Relaxed structures from a DFT study of gaseous triazole; name: 1,2,4-triazole

They can include metastable forms and fragments. An ion may have rearranged or come apart. Learned potentials proposed many of the starting structures.

The neutral form of the molecule with SMILES c1nc[nH]n1 (2 C, 3 H and 3 N atoms, singlet), relaxed in ωB97X-D3(BJ):
8
pbc="F F F"
C 1.227 -0.154 -0.085
N 0.614 1.052 -0.246
C -0.655 0.757 -0.076
N -0.789 -0.557 0.173
N 0.417 -1.159 0.171
H 2.296 -0.29 -0.161
H -1.489 1.443 -0.123
H -1.622 -1.092 0.347

The cation of the molecule with SMILES c1nc[nH]n1 (2 C, 3 H and 3 N atoms, charge +1, doublet), relaxed in ωB97X-D3(BJ):
8
pbc="F F F"
C 1.217 -0.076 0.298
N 0.631 1.084 0.059
C -0.62 0.769 -0.214
N -0.772 -0.623 -0.13
N 0.331 -1.184 0.181
H 2.257 -0.23 0.558
H -1.432 1.441 -0.47
H -1.612 -1.18 -0.281

The neutral form of the molecule with SMILES C1=NC=N[N]1 (2 C, 2 H and 3 N atoms, doublet), relaxed in ωB97X-D3(BJ):
7
pbc="F F F"
C 1.026 0.105 0.167
N 0.051 1.006 0.188
C -1.008 0.258 -0.1
N -0.688 -1.106 -0.298
N 0.571 -1.201 -0.133
H 2.07 0.315 0.357
H -2.023 0.623 -0.182

The cation of the molecule with SMILES C1=NC=N[N]1 (2 C, 2 H and 3 N atoms, charge +1, triplet), relaxed in ωB97X-D3(BJ):
7
pbc="F F F"
C 0.961 0.113 0.471
N 0.047 0.997 0.131
C -0.941 0.318 -0.415
N -0.586 -1.104 -0.4
N 0.476 -1.22 0.095
H 1.925 0.241 0.947
H -1.883 0.654 -0.828

The anion of the molecule with SMILES C1=NC=N[N]1 (2 C, 2 H and 3 N atoms, charge -1, singlet), relaxed in ωB97X-D3(BJ):
7
pbc="F F F"
C 1.031 0.074 0.159
N 0.052 1.003 0.178
C -1.016 0.226 -0.106
N -0.734 -1.061 -0.284
N 0.619 -1.162 -0.11
H 2.075 0.306 0.347
H -2.027 0.613 -0.183
